Relaxed structures: I-43m Ca4Al6O13(100) on I-42d CuAlTe2(001)

1 cell of Ca4Al6O13(100) on 2 of CuAlTe2(001), with [010] along [110]; the film is strained by −3.1% and −3.1% in the plane and +3.4% along its normal. The learned potential PET-MAD placed the film on the substrate, for up to three pairs of terminations. DFT then relaxed up to 6 Å on each side of the interface, with the rest of the substrate held and the rest of the film rigid, and the same atoms of each slab alone.

The interface (44 Al, 20 Ca, 14 Cu, 65 O and 28 Te atoms), relaxed in r2SCAN+rVV10:
171
Lattice="6.0173 6.0173 0 -6.0173 6.0173 0 0 0 60.48" pbc="T T F"
Te -1.604 4.869 7.317
Te 4.414 4.869 7.317
Cu -2.387 3.642 9.315
Cu 3.63 3.642 9.315
Al -0.543 5.573 9.409
Al 5.474 5.573 9.409
Te -4.499 4.511 10.636
Te 1.518 4.511 10.636
Te -1.598 1.603 10.678
Te -1.598 7.62 10.678
Cu -3.025 6.016 12.135
Cu 2.993 6.016 12.135
Al 0.026 3.001 12.183
Al 0.026 9.018 12.183
Te -1.504 4.566 13.665
Te 4.513 4.566 13.665
Te -4.513 7.468 13.665
Te 1.504 7.468 13.665
Cu 0 0 15.16
Al -3.009 3.009 15.16
Al 3.009 3.009 15.16
Cu 0 6.017 15.16
Te -1.451 1.504 16.655
Te 1.451 4.513 16.655
Te -1.451 7.522 16.655
Te 1.451 10.53 16.655
Cu 0 3.009 18.15
Al -3.009 6.017 18.15
Al 3.009 6.017 18.15
Cu 0 9.026 18.15
Te 1.504 1.558 19.645
Te -1.504 4.459 19.645
Te 1.504 7.575 19.645
Te -1.504 10.477 19.645
Al 0 0 21.14
Cu -3.009 3.009 21.14
Cu 3.009 3.009 21.14
Al 0 6.017 21.14
Te -4.459 4.513 22.635
Te 1.558 4.513 22.635
Te -1.558 7.522 22.635
Te 4.459 7.522 22.635
Al 0.048 2.939 24.132
Cu 3.065 5.983 24.111
Al -0.032 9.03 24.093
Cu -3.025 6.046 24.242
Te 1.492 7.452 25.5
Te 4.601 4.602 25.628
Te -1.319 4.613 25.662
Te 1.586 1.609 25.803
Al -3.434 3.464 26.664
Cu -5.263 5.363 26.798
Cu 0.704 5.353 27.049
Al 2.82 3.61 27.351
O -2.938 8.63 28.734
Te 2.395 5.874 28.776
Te 1.703 10.173 28.86
Ca -4.461 7.144 29.605
Al 2.915 3.673 30.189
O 1.527 2.959 30.904
O -1.704 9.89 31.134
Ca 0.225 8.63 31.633
O -4.294 6.484 31.682
O 3.925 6.693 31.671
O 2.541 9.441 31.766
Al 4.479 5.173 32.347
Al 1.203 2.069 32.398
Al -2.15 2.248 32.46
Al -4.186 4.92 32.511
O -0.416 2.437 32.945
O 0.103 10.691 32.908
O -0.078 7.081 32.977
O 3.477 4.941 33.782
O -3.744 8.286 33.767
O -3.328 5.058 34.001
Ca 1.703 6.428 34.068
Ca -1.944 6.835 34.071
O 3.152 8.148 34.06
Al 2.856 3.613 34.731
Al -3.141 3.599 34.961
Ca -0.118 2.386 35.418
Ca -0.235 10.842 35.468
O 1.465 4.044 35.685
O -1.787 9.21 35.708
O -1.722 3.771 35.938
O 1.434 9.483 35.923
O -1.855 6.592 36.26
O 1.551 6.657 36.26
O -0.153 0.607 37.084
Al -1.649 5.07 37.078
Al 1.401 5.127 37.085
Al -1.707 8.122 37.083
Al 1.344 8.177 37.079
O -0.12 4.917 37.903
O -0.186 8.329 37.903
O 2.634 5.001 38.315
O -2.942 8.248 38.312
O -2.821 5.004 38.368
O 2.51 8.24 38.374
Ca -4.382 6.57 38.534
Ca 4.075 6.677 38.535
Al -3.161 3.615 39.35
Al 2.856 3.615 39.351
Ca -0.203 4.835 40.17
Ca -0.096 8.414 40.17
O -1.77 3.273 40.33
O 1.467 9.978 40.33
O 1.472 3.393 40.388
O -1.775 9.854 40.386
O 4.162 6.592 40.8
O -4.466 6.657 40.8
Al -1.707 2.104 41.623
Al 1.344 2.16 41.619
Al -4.616 5.127 41.625
Al 4.368 5.07 41.617
O -0.153 6.624 41.624
O -0.186 2.312 42.443
O -0.12 10.934 42.443
O -3.383 5.001 42.855
O 3.197 5.004 42.907
O -3.507 8.24 42.914
O 3.076 8.248 42.852
Ca 1.635 6.57 43.074
Ca -1.942 6.677 43.075
Al -3.161 3.615 43.89
Al 2.857 3.615 43.89
Ca -0.096 2.396 44.71
Ca -0.203 10.853 44.71
O -1.775 3.836 44.926
O 1.467 3.961 44.87
O -1.77 9.29 44.869
O 1.472 9.41 44.928
O -1.855 6.592 45.339
O 1.551 6.657 45.34
O -0.153 0.607 46.163
Al -1.649 5.07 46.157
Al 1.401 5.127 46.164
Al -1.707 8.122 46.163
Al 1.344 8.177 46.158
O -0.12 4.917 46.982
O -0.186 8.329 46.983
O 2.668 8.167 47.268
O -2.875 5.052 47.411
O 2.551 5.046 47.466
O -2.758 8.275 47.562
Ca -4.378 6.662 47.767
Ca 4.124 6.642 47.883
Al -3.136 3.55 48.237
Al 2.841 3.686 48.497
Ca -0.464 8.562 49.12
O 1.406 9.804 49.123
O -1.721 3.115 49.164
Ca -0.074 4.701 49.25
O 1.508 3.086 49.422
O 4.143 4.333 49.477
O -4.651 6.402 50.152
O -0.347 6.736 50.518
Al -4.573 4.692 50.603
Al 1.19 2.064 50.847
Al -1.86 2.578 50.844
O 3.925 6.843 50.768
Al 4.378 5.143 51.066
O -0.253 2.879 51.437
O -0.044 10.262 51.405
O -3.151 3.844 51.458
Ca -1.979 6.157 51.9
O -3.539 7.877 52.031
Ca 0.747 8.103 52.059
O 3.441 4.548 52.409
Al -2.386 8.934 52.736
O -1.101 7.881 53.175

The strained slab of I-43m Ca4Al6O13(100) alone (30 Al, 20 Ca and 65 O atoms), relaxed in r2SCAN+rVV10:
115
Lattice="6.0173 6.0173 0 -6.0173 6.0173 0 0 0 38.4" pbc="T T F"
O -1.599 7.637 7.646
Al -2.771 8.803 8.082
O 1.592 2.934 8.405
Ca -1.611 5.749 8.707
O -1.799 10.021 8.762
Ca 0 8.648 9.026
O 3.76 6.797 9.336
O -2.957 3.837 9.353
O -3.763 6.564 9.489
Al 1.288 2.063 9.885
Al 4.435 5.297 9.902
Al -2.079 2.345 10.058
Al -4.124 4.998 10.165
O -0.314 6.833 10.29
O 0.148 10.767 10.293
O -0.343 2.362 10.536
O 2.287 2.46 11.305
O 3.6 5.093 11.477
O 2.991 8.296 11.546
Ca 1.685 6.49 11.572
Ca -2.114 6.934 11.708
O -3.53 5.156 11.792
Al 2.908 3.724 12.319
Al -3.186 3.651 12.601
Ca -0.037 2.423 12.986
Ca -0.208 10.904 13.035
O 1.498 4.073 13.274
O -1.754 9.194 13.264
O -1.712 3.771 13.504
O 1.397 9.491 13.546
O -1.84 6.596 13.843
O 1.567 6.661 13.844
O -0.138 0.612 14.667
Al -1.634 5.075 14.661
Al 1.417 5.132 14.668
Al -1.691 8.127 14.667
Al 1.359 8.182 14.662
O -0.104 4.922 15.486
O -0.171 8.334 15.487
O 2.65 5.005 15.898
O -2.926 8.253 15.896
O -2.805 5.009 15.951
O 2.526 8.245 15.957
Ca -4.367 6.575 16.118
Ca 4.091 6.682 16.119
Al -3.145 3.62 16.933
Al 2.872 3.62 16.934
Ca -0.187 4.84 17.753
Ca -0.081 8.418 17.753
O -1.754 3.277 17.913
O 1.482 9.983 17.914
O 1.488 3.397 17.972
O -1.759 9.858 17.97
O 4.177 6.596 18.383
O -4.451 6.661 18.383
Al -1.691 2.109 19.207
Al 1.359 2.165 19.202
Al -4.601 5.131 19.208
Al 4.384 5.075 19.201
O -0.138 6.629 19.207
O -0.171 2.317 20.026
O -0.104 10.939 20.026
O -3.368 5.005 20.438
O 3.091 8.253 20.435
O 3.212 5.009 20.491
O -3.491 8.245 20.497
Ca 1.651 6.575 20.657
Ca -1.926 6.682 20.658
Al -3.146 3.62 21.474
Al 2.872 3.62 21.473
Ca -0.08 2.401 22.293
Ca -0.187 10.858 22.293
O -1.759 3.841 22.509
O 1.482 3.965 22.453
O -1.754 9.295 22.453
O 1.488 9.415 22.511
O -1.84 6.596 22.923
O 1.567 6.661 22.923
O -0.138 0.612 23.747
Al -1.634 5.075 23.741
Al 1.417 5.132 23.748
Al -1.691 8.127 23.746
Al 1.359 8.182 23.742
O -0.104 4.922 24.566
O -0.171 8.334 24.566
O 2.684 8.171 24.851
O -2.86 5.056 24.994
O 2.567 5.051 25.049
O -2.743 8.28 25.146
Ca -4.362 6.667 25.351
Ca 4.14 6.646 25.466
Al -3.12 3.554 25.821
Al 2.857 3.691 26.081
O -1.706 3.119 26.747
Ca -0.448 8.566 26.703
O 1.421 9.809 26.707
Ca -0.059 4.706 26.833
O 1.524 3.091 27.005
O 4.159 4.337 27.061
O -4.636 6.407 27.735
O -0.331 6.741 28.101
Al -4.557 4.697 28.186
Al 1.206 2.068 28.43
Al -1.844 2.582 28.427
O 3.941 6.848 28.351
Al 4.393 5.148 28.649
O -0.238 2.884 29.02
O -3.136 3.849 29.041
O -0.029 10.267 28.988
Ca -1.964 6.161 29.484
O -3.524 7.881 29.615
Ca 0.762 8.108 29.642
O 3.457 4.553 29.992
Al -2.37 8.939 30.319
O -1.086 7.886 30.759
